Relaxed structures: I4/mcm CoSn2(110) on Fm-3m TiN(100)

3 cells of CoSn2(110) on 8 of TiN(100), with [1-10] along [010]; the film is strained by +4.2% and −4.8% in the plane and +0.7% along its normal. The learned potential PET-MAD placed the film on the substrate, for up to three pairs of terminations. DFT then relaxed up to 6 Å on each side of the interface, with the rest of the substrate held and the rest of the film rigid, and the same atoms of each slab alone.

The interface (18 Co, 48 N, 36 Sn and 48 Ti atoms), relaxed in r2SCAN+rVV10:
150
Lattice="-5.9858 5.9858 0 -2.9929 -8.9787 0 0 0 38.4" pbc="T T F"
N -2.991 -5.986 6.716
N -5.984 -2.993 6.716
N -2.991 -2.993 6.716
N -5.984 0 6.716
N -2.991 0 6.716
N -5.984 2.992 6.716
N -2.991 2.993 6.716
N -5.984 5.985 6.716
Ti -4.489 -4.492 6.898
Ti -7.482 -1.499 6.898
Ti -4.489 -1.499 6.898
Ti -1.496 -1.499 6.898
Ti -7.482 1.494 6.898
Ti -4.489 1.494 6.898
Ti -1.496 1.494 6.898
Ti -4.489 4.487 6.898
Ti -2.995 -5.988 8.899
N -4.49 -4.491 8.879
N -1.497 -4.491 8.879
Ti -5.988 -2.995 8.899
Ti -2.995 -2.995 8.899
N -7.482 -1.498 8.879
N -4.49 -1.498 8.879
N -1.497 -1.498 8.879
Ti -5.988 -0.002 8.899
Ti -2.995 -0.002 8.899
Ti -0.002 -0.002 8.899
N -4.49 1.495 8.879
N -1.497 1.495 8.879
Ti -5.988 2.991 8.899
Ti -2.995 2.991 8.899
N -4.49 4.488 8.879
N -2.993 -5.987 11.009
Ti -4.492 -4.49 10.979
Ti -1.499 -4.49 10.979
N -5.986 -2.994 11.009
N -2.993 -2.994 11.009
Ti -7.485 -1.497 10.979
Ti -4.492 -1.497 10.979
Ti -1.499 -1.497 10.979
N -5.986 -0.001 11.009
N -2.993 -0.001 11.009
N -0.001 -0.001 11.009
Ti -4.492 1.496 10.979
Ti -1.499 1.496 10.979
N -5.986 2.992 11.009
N -2.993 2.992 11.009
Ti -4.492 4.489 10.979
Ti -2.995 -5.987 13.125
N -4.491 -4.489 13.086
N -1.5 -4.489 13.084
Ti -5.988 -2.993 13.126
Ti -2.994 -2.985 13.129
N -7.485 -1.496 13.086
N -4.49 -1.497 13.082
N -1.499 -1.496 13.094
Ti -5.981 -0.003 13.12
Ti -2.996 0.001 13.127
N -4.491 1.496 13.079
N -1.498 1.496 13.084
Ti -5.987 2.992 13.126
Ti -3.003 2.998 13.121
N -4.493 4.49 13.082
Ti -5.986 5.976 13.129
N -2.992 -8.978 15.244
Ti -4.491 -7.479 15.206
Ti -4.487 -4.503 15.214
Ti -1.502 -4.491 15.203
N -2.999 -2.992 15.244
Ti -7.491 -1.481 15.213
Ti -4.489 -1.494 15.202
Ti -1.497 -1.497 15.225
N -5.988 -0.002 15.22
Ti -4.491 1.497 15.19
N -2.995 2.996 15.222
Ti -4.494 4.488 15.201
N -2.996 -5.985 15.259
N -5.988 -2.992 15.256
N -2.994 0.001 15.257
N -5.989 2.992 15.256
Ti -5.972 0.016 17.233
Ti -3.024 2.988 17.236
Ti -2.996 -5.987 17.307
N -7.489 -4.481 17.3
N -4.478 -4.47 17.319
N -1.507 -4.485 17.3
Ti -8.957 -2.973 17.252
Ti -5.987 -2.989 17.297
Ti -3.022 -3.007 17.252
N -7.502 -1.51 17.319
N -4.484 -1.502 17.294
Ti -3.014 0.023 17.296
N -4.492 1.497 17.339
N -1.494 1.49 17.296
Ti -5.967 2.966 17.295
N -1.5 -1.496 17.366
Sn -1.413 -1.551 19.798
Sn -5.337 -5.496 19.936
Sn -6.439 -0.604 19.944
Co -2.91 -6.039 20.731
Co -5.898 -3.042 20.738
Co -3.867 -1.044 20.671
Co -1.911 0.904 20.676
Co -6.875 1.969 20.676
Co -4.915 3.92 20.657
Sn -4.391 1.437 20.846
Sn -3.386 -3.532 20.944
Sn -8.403 -2.564 20.933
Sn -4.37 -6.6 22.816
Sn -6.45 -4.514 22.811
Sn -5.338 -1.582 22.816
Sn -2.448 -0.512 22.803
Sn -7.418 0.503 22.812
Sn -6.34 3.393 22.796
Sn -3.393 -3.545 24.283
Sn -8.393 -2.554 24.285
Sn -4.396 1.441 24.308
Co -2.9 -6.041 25.03
Co -5.892 -3.049 25.036
Co -3.898 -1.053 25.03
Co -1.901 0.941 25.036
Co -6.89 1.939 25.036
Co -4.895 3.935 25.03
Sn -5.395 -5.544 25.775
Sn -1.405 -1.553 25.775
Sn -6.393 -0.556 25.775
Sn -3.414 -7.522 27.251
Sn -2.389 -4.557 27.251
Sn -7.378 -3.56 27.251
Sn -4.412 -2.534 27.251
Sn -3.387 0.431 27.251
Sn -5.409 2.454 27.251
Sn -5.394 -5.541 28.795
Sn -1.403 -1.551 28.795
Sn -6.392 -0.553 28.795
Co -2.897 -6.039 29.402
Co -5.892 -3.045 29.403
Co -3.895 -1.051 29.402
Co -1.902 0.945 29.403
Co -6.89 1.943 29.403
Co -4.893 3.938 29.402
Sn -3.4 -3.545 30.262
Sn -8.388 -2.548 30.262
Sn -4.397 1.443 30.262
Sn -4.31 -6.618 31.73
Sn -6.469 -4.463 31.724
Sn -5.308 -1.63 31.73
Sn -2.479 -0.472 31.724
Sn -7.467 0.525 31.724
Sn -6.306 3.359 31.73

The strained slab of I4/mcm CoSn2(110) alone (18 Co and 36 Sn atoms), relaxed in r2SCAN+rVV10:
54
Lattice="-5.9858 5.9858 0 -2.9929 -8.9787 0 0 0 25.6" pbc="T T F"
Sn -5.399 -5.536 6.815
Sn -1.409 -1.545 6.815
Sn -6.397 -0.548 6.815
Co -2.905 -6.035 7.717
Co -5.898 -3.042 7.742
Co -3.903 -1.047 7.717
Co -1.908 0.949 7.742
Co -6.896 1.946 7.742
Co -4.901 3.941 7.717
Sn -3.404 -3.541 7.804
Sn -8.392 -2.543 7.804
Sn -4.402 1.447 7.804
Sn -4.359 -6.573 9.81
Sn -6.438 -4.502 9.81
Sn -5.356 -1.585 9.81
Sn -2.448 -0.511 9.81
Sn -7.436 0.487 9.81
Sn -6.354 3.404 9.81
Sn -3.402 -3.543 11.366
Sn -8.391 -2.546 11.366
Sn -4.4 1.445 11.366
Co -2.903 -6.037 12.047
Co -3.901 -1.049 12.047
Co -4.899 3.939 12.047
Co -5.896 -3.045 12.052
Co -1.905 0.945 12.052
Co -6.893 1.943 12.052
Sn -5.399 -5.539 12.791
Sn -1.408 -1.549 12.791
Sn -6.396 -0.551 12.791
Sn -3.418 -7.518 14.268
Sn -2.393 -4.553 14.268
Sn -7.381 -3.555 14.268
Sn -4.415 -2.53 14.268
Sn -3.391 0.435 14.268
Sn -5.413 2.458 14.268
Sn -5.397 -5.537 15.812
Sn -1.407 -1.546 15.812
Sn -6.395 -0.549 15.812
Co -2.901 -6.035 16.418
Co -5.896 -3.041 16.42
Co -3.898 -1.046 16.418
Co -1.905 0.95 16.42
Co -6.893 1.947 16.42
Co -4.896 3.942 16.418
Sn -3.403 -3.541 17.278
Sn -8.391 -2.543 17.278
Sn -4.401 1.447 17.278
Sn -4.314 -6.613 18.746
Sn -6.473 -4.458 18.741
Sn -5.312 -1.625 18.746
Sn -2.482 -0.468 18.741
Sn -7.47 0.53 18.741
Sn -6.309 3.363 18.746

The interface (18 Co, 48 N, 36 Sn and 48 Ti atoms), relaxed in r2SCAN+rVV10:
150
Lattice="-5.9858 5.9858 0 -2.9929 -8.9787 0 0 0 38.4" pbc="T T F"
N -2.991 -5.986 6.539
N -5.984 -2.993 6.539
N -2.991 -2.993 6.539
N -5.984 0 6.539
N -2.991 0 6.539
N -5.984 2.992 6.539
N -2.991 2.993 6.539
N -5.984 5.985 6.539
Ti -4.489 -4.492 6.721
Ti -7.482 -1.499 6.721
Ti -4.489 -1.499 6.721
Ti -1.496 -1.499 6.721
Ti -7.482 1.494 6.721
Ti -4.489 1.494 6.721
Ti -1.496 1.494 6.721
Ti -4.489 4.487 6.721
Ti -2.995 -5.988 8.722
N -4.49 -4.491 8.702
N -1.497 -4.491 8.702
Ti -5.988 -2.995 8.722
Ti -2.995 -2.995 8.722
N -7.482 -1.498 8.702
N -4.49 -1.498 8.702
N -1.497 -1.498 8.702
Ti -5.988 -0.002 8.722
Ti -2.995 -0.002 8.722
Ti -0.002 -0.002 8.722
N -4.49 1.495 8.702
N -1.497 1.495 8.702
Ti -5.988 2.991 8.722
Ti -2.995 2.991 8.722
N -4.49 4.488 8.702
N -2.993 -5.987 10.832
Ti -4.492 -4.49 10.803
Ti -1.499 -4.49 10.803
N -5.986 -2.994 10.832
N -2.993 -2.994 10.832
Ti -7.485 -1.497 10.803
Ti -4.492 -1.497 10.803
Ti -1.499 -1.497 10.803
N -5.986 -0.001 10.832
N -2.993 -0.001 10.832
N -0.001 -0.001 10.832
Ti -4.492 1.496 10.803
Ti -1.499 1.496 10.803
N -5.986 2.992 10.832
N -2.993 2.992 10.832
Ti -4.492 4.489 10.803
Ti -2.995 -5.986 12.948
N -4.49 -4.489 12.908
N -1.498 -4.491 12.908
Ti -5.985 -2.995 12.949
Ti -2.993 -2.992 12.949
N -7.483 -1.497 12.908
N -4.49 -1.497 12.909
N -1.498 -1.497 12.907
Ti -5.989 -0.001 12.95
Ti -2.993 -0.002 12.948
Ti -0.002 -0.001 12.944
N -4.492 1.495 12.908
N -1.498 1.495 12.906
Ti -5.987 2.99 12.949
Ti -2.996 2.993 12.948
N -4.49 4.487 12.909
Ti -4.495 -4.496 15.031
Ti -1.499 -4.483 15.028
Ti -7.482 -1.51 15.031
Ti -4.499 -1.498 15.03
Ti -1.486 -1.499 15.029
Ti -4.484 1.499 15.032
Ti -1.498 1.496 15.031
Ti -4.493 4.492 15.033
N -2.991 -5.986 15.072
N -5.985 -2.997 15.066
N -2.997 -2.993 15.074
N -5.989 0 15.073
N -2.995 -0.004 15.071
N -0.001 -0.001 15.068
N -5.983 2.99 15.068
N -2.995 2.992 15.058
Ti -2.978 -5.975 17.091
N -4.476 -4.504 17.138
N -1.513 -4.482 17.127
Ti -5.969 -2.995 17.109
Ti -2.997 -2.984 17.103
N -7.484 -1.523 17.11
N -4.5 -1.482 17.131
N -1.474 -1.499 17.11
Ti -5.992 0.008 17.104
Ti -3.007 -0.02 17.092
Ti -0.004 -0.003 17.113
N -4.477 1.481 17.138
N -1.509 1.51 17.108
Ti -5.988 2.975 17.107
Ti -2.999 2.993 17.104
N -4.499 4.496 17.153
Sn -2.454 -1.756 20.035
Sn -7.291 -0.597 20.039
Sn -0.977 0.905 20.009
Sn -5.28 -2.925 20.075
Sn -6.106 2.199 20.073
Sn -3.119 3.075 20.074
Sn -3.207 -4.828 21.509
Sn -4.206 0.155 21.546
Sn -5.197 5.121 21.595
Co -5.706 -4.384 22.257
Co -3.79 -2.359 22.317
Co -6.679 0.728 22.326
Co -4.648 2.647 22.261
Co -2.671 -7.33 22.388
Co -1.715 -0.394 22.361
Sn -1.234 -2.84 22.964
Sn -6.21 -1.825 22.963
Sn -2.173 2.117 22.96
Sn -2.186 -5.848 24.542
Sn -4.236 -3.822 24.523
Sn -3.189 -0.872 24.543
Sn -5.221 1.178 24.532
Sn -4.165 4.101 24.529
Sn -0.227 0.159 24.557
Sn -1.208 -2.847 26.029
Sn -6.196 -1.85 26.029
Sn -2.205 2.141 26.029
Co -2.703 -7.337 26.772
Co -5.697 -4.343 26.767
Co -3.701 -2.349 26.772
Co -1.706 -0.352 26.767
Co -6.694 0.645 26.767
Co -4.698 2.639 26.772
Sn -3.204 -4.842 27.553
Sn -4.202 0.146 27.553
Sn -5.2 5.134 27.553
Sn -5.175 -2.87 28.965
Sn -2.232 -1.821 28.966
Sn -7.22 -0.824 28.966
Sn -1.184 1.121 28.965
Sn -6.172 2.119 28.965
Sn -3.229 3.167 28.966
Sn -3.203 -4.839 30.809
Sn -4.201 0.149 30.809
Sn -5.198 5.137 30.809
Co -2.707 -7.336 31.037
Co -5.697 -4.342 31.035
Co -3.704 -2.347 31.037
Co -1.707 -0.352 31.035
Co -6.695 0.646 31.035
Co -4.702 2.641 31.037
Sn -1.208 -2.841 31.964
Sn -6.196 -1.843 31.964
Sn -2.206 2.148 31.964

The strained slab of I4/mcm CoSn2(110) alone (18 Co and 36 Sn atoms), relaxed in r2SCAN+rVV10:
54
Lattice="-5.9858 5.9858 0 -2.9929 -8.9787 0 0 0 25.6" pbc="T T F"
Sn -5.092 -2.959 6.774
Sn -2.3 -1.756 6.775
Sn -7.288 -0.759 6.775
Sn -1.102 1.032 6.774
Sn -6.09 2.029 6.774
Sn -3.297 3.232 6.775
Sn -3.198 -4.852 8.294
Sn -4.195 0.136 8.294
Sn -5.193 5.125 8.294
Co -2.699 -7.346 9.144
Co -5.692 -4.353 9.117
Co -3.696 -2.358 9.144
Co -1.701 -0.362 9.117
Co -6.689 0.635 9.117
Co -4.694 2.63 9.144
Sn -1.202 -2.857 9.667
Sn -6.191 -1.859 9.667
Sn -2.2 2.132 9.667
Sn -2.175 -5.871 11.312
Sn -4.223 -3.832 11.312
Sn -3.172 -0.883 11.312
Sn -0.232 0.158 11.312
Sn -5.22 1.156 11.312
Sn -4.17 4.105 11.312
Sn -1.204 -2.857 12.804
Sn -6.193 -1.859 12.804
Sn -2.202 2.131 12.804
Co -2.7 -7.347 13.547
Co -5.694 -4.353 13.542
Co -3.697 -2.358 13.547
Co -1.703 -0.362 13.542
Co -6.691 0.636 13.542
Co -4.695 2.63 13.547
Sn -3.201 -4.852 14.328
Sn -4.198 0.136 14.328
Sn -5.196 5.124 14.328
Sn -5.171 -2.879 15.74
Sn -2.228 -1.831 15.741
Sn -7.217 -0.833 15.741
Sn -1.181 1.111 15.74
Sn -6.169 2.109 15.74
Sn -3.226 3.157 15.741
Sn -3.199 -4.849 17.583
Sn -4.197 0.139 17.583
Sn -5.195 5.127 17.583
Co -2.703 -7.345 17.811
Co -5.694 -4.352 17.81
Co -3.701 -2.357 17.811
Co -1.703 -0.362 17.81
Co -6.691 0.636 17.81
Co -4.699 2.631 17.811
Sn -1.205 -2.85 18.738
Sn -6.193 -1.853 18.738
Sn -2.202 2.138 18.738

The interface (18 Co, 48 N, 36 Sn and 48 Ti atoms), relaxed in r2SCAN+rVV10:
150
Lattice="-5.9858 5.9858 0 -2.9929 -8.9787 0 0 0 40.32" pbc="T T F"
N -2.991 -5.986 7.02
N -5.984 -2.993 7.02
N -2.991 -2.993 7.02
N -5.984 0 7.02
N -2.991 0 7.02
N -5.984 2.992 7.02
N -2.991 2.993 7.02
N -5.984 5.985 7.02
Ti -4.489 -4.492 7.202
Ti -7.482 -1.499 7.202
Ti -4.489 -1.499 7.202
Ti -1.496 -1.499 7.202
Ti -7.482 1.494 7.202
Ti -4.489 1.494 7.202
Ti -1.496 1.494 7.202
Ti -4.489 4.487 7.202
Ti -2.995 -5.988 9.203
N -4.49 -4.491 9.183
N -1.497 -4.491 9.183
Ti -5.988 -2.995 9.203
Ti -2.995 -2.995 9.203
N -7.482 -1.498 9.183
N -4.49 -1.498 9.183
N -1.497 -1.498 9.183
Ti -5.988 -0.002 9.203
Ti -2.995 -0.002 9.203
Ti -0.002 -0.002 9.203
N -4.49 1.495 9.183
N -1.497 1.495 9.183
Ti -5.988 2.991 9.203
Ti -2.995 2.991 9.203
N -4.49 4.488 9.183
N -2.993 -5.987 11.313
Ti -4.492 -4.49 11.283
Ti -1.499 -4.49 11.283
N -5.986 -2.994 11.313
N -2.993 -2.994 11.313
Ti -7.485 -1.497 11.283
Ti -4.492 -1.497 11.283
Ti -1.499 -1.497 11.283
N -5.986 -0.001 11.313
N -2.993 -0.001 11.313
N -0.001 -0.001 11.313
Ti -4.492 1.496 11.283
Ti -1.499 1.496 11.283
N -5.986 2.992 11.313
N -2.993 2.992 11.313
Ti -4.492 4.489 11.283
Ti -3.003 -5.977 13.429
N -4.491 -4.49 13.392
N -1.498 -4.49 13.389
Ti -5.98 -2.999 13.434
Ti -3.001 -2.988 13.433
N -7.484 -1.496 13.389
N -4.491 -1.496 13.393
N -1.498 -1.496 13.387
Ti -5.978 -0.009 13.43
Ti -2.997 0.001 13.439
Ti -0.002 0.003 13.424
N -4.491 1.495 13.396
N -1.498 1.498 13.396
Ti -5.987 2.99 13.424
Ti -2.991 2.992 13.439
N -4.491 4.489 13.387
N -2.993 -8.976 15.535
Ti -4.487 -4.509 15.516
Ti -7.504 -1.478 15.515
Ti -4.495 -1.476 15.516
Ti -1.48 -1.488 15.514
Ti -7.463 1.477 15.515
Ti -4.496 1.501 15.524
Ti -1.491 1.491 15.524
N -5.988 2.99 15.536
Ti -4.508 4.484 15.515
N -3.002 -5.981 15.553
N -5.984 -2.991 15.555
N -2.997 -2.995 15.555
N -5.98 -0.005 15.553
N -2.992 0.003 15.568
N -2.997 2.99 15.567
Ti -5.996 -5.974 17.614
Ti -2.997 -5.965 17.625
N -4.506 -4.473 17.641
Ti -8.968 -2.974 17.603
Ti -5.981 -2.995 17.555
Ti -3 -2.991 17.555
N -7.49 -1.483 17.581
N -4.474 -1.512 17.642
N -1.497 -1.475 17.578
Ti -5.984 -0.019 17.624
Ti -2.985 -0.013 17.615
N -7.476 1.483 17.581
Ti -5.999 2.976 17.602
N -4.492 4.469 17.578
N -4.491 -7.478 17.666
N -4.491 1.493 17.666
Sn -8.032 -3.234 20.287
Sn -0.961 -2.744 20.288
Sn -2.807 -5.264 20.548
Sn -6.177 -0.714 20.549
Sn -6.164 -5.532 20.91
Sn -2.796 -0.443 20.93
Co -6.014 4.507 22.331
Co -2.047 -3.55 22.392
Co -6.957 -2.413 22.386
Sn -4.501 -2.978 22.512
Co -3.007 1.512 22.521
Co -4.182 -5.432 22.557
Co -4.804 -0.516 22.558
Sn -3.499 -7.885 22.724
Sn -5.5 1.933 22.725
Sn -7.54 -3.923 24.446
Sn -1.473 -2.03 24.445
Sn -2.547 -4.967 24.497
Sn -6.459 -0.985 24.483
Sn -5.561 -5.973 24.597
Sn -3.443 0.034 24.61
Sn -3.508 -7.962 26.021
Sn -4.506 -2.974 26.021
Sn -5.503 2.014 26.021
Co -4.007 -5.467 26.759
Co -2.011 -3.473 26.765
Co -6.999 -2.475 26.765
Co -5.004 -0.479 26.759
Co -3.008 1.515 26.765
Co -6.002 4.509 26.759
Sn -6.502 -4.97 27.504
Sn -2.511 -0.979 27.504
Sn -7.5 0.018 27.504
Sn -4.515 -6.953 28.964
Sn -3.495 -3.982 28.984
Sn -8.483 -2.984 28.984
Sn -5.513 -1.965 28.964
Sn -4.493 1.006 28.984
Sn -6.51 3.023 28.964
Sn -6.475 -4.99 30.63
Sn -2.484 -0.999 30.63
Sn -7.473 -0.002 30.63
Co -3.988 -5.463 31.06
Co -2.015 -3.487 31.064
Co -7.003 -2.49 31.064
Co -4.986 -0.475 31.06
Co -3.012 1.501 31.064
Co -5.983 4.513 31.06
Sn -3.682 -7.78 32.221
Sn -4.679 -2.792 32.221
Sn -5.677 2.196 32.221
Sn -2.784 -4.697 33.325
Sn -7.772 -3.699 33.325
Sn -3.781 0.291 33.325

The strained slab of I4/mcm CoSn2(110) alone (18 Co and 36 Sn atoms), relaxed in r2SCAN+rVV10:
54
Lattice="-5.9858 5.9858 0 -2.9929 -8.9787 0 0 0 26.88" pbc="T T F"
Sn -3.242 -4.514 6.723
Sn -7.946 -3.209 6.713
Sn -1.062 -2.431 6.859
Sn -2.926 -0.562 7.894
Sn -6.285 -5.087 8.087
Sn -7.359 -0.202 8.078
Co -3.914 -5.444 9.133
Co -2 -3.491 9.113
Co -7.017 -2.556 9.149
Co -5.957 4.502 9.074
Co -5.071 -0.465 9.23
Co -3.011 1.599 9.223
Sn -3.55 -7.985 9.421
Sn -4.476 -2.923 9.421
Sn -5.497 2.011 9.413
Sn -2.5 -4.923 11.248
Sn -7.53 -3.978 11.245
Sn -1.49 -1.975 11.174
Sn -5.432 -5.951 11.282
Sn -6.508 -1.045 11.285
Sn -3.539 0.07 11.275
Sn -3.505 -7.96 12.752
Sn -4.502 -2.971 12.752
Sn -5.5 2.017 12.752
Co -4.003 -5.465 13.49
Co -2.007 -3.471 13.495
Co -6.995 -2.473 13.495
Co -5.001 -0.477 13.49
Co -3.004 1.518 13.495
Co -5.998 4.512 13.49
Sn -6.498 -4.967 14.235
Sn -2.508 -0.977 14.235
Sn -7.496 0.021 14.235
Sn -4.511 -6.951 15.695
Sn -3.491 -3.98 15.715
Sn -8.48 -2.982 15.715
Sn -5.509 -1.963 15.695
Sn -4.489 1.009 15.715
Sn -6.507 3.026 15.695
Sn -6.471 -4.988 17.361
Sn -2.481 -0.997 17.361
Sn -7.469 0.001 17.361
Co -3.984 -5.461 17.791
Co -2.011 -3.485 17.795
Co -6.999 -2.487 17.795
Co -4.982 -0.473 17.791
Co -3.009 1.503 17.795
Co -5.98 4.515 17.791
Sn -3.678 -7.778 18.952
Sn -4.675 -2.79 18.952
Sn -5.673 2.198 18.952
Sn -2.78 -4.694 20.055
Sn -7.768 -3.697 20.055
Sn -3.778 0.294 20.055
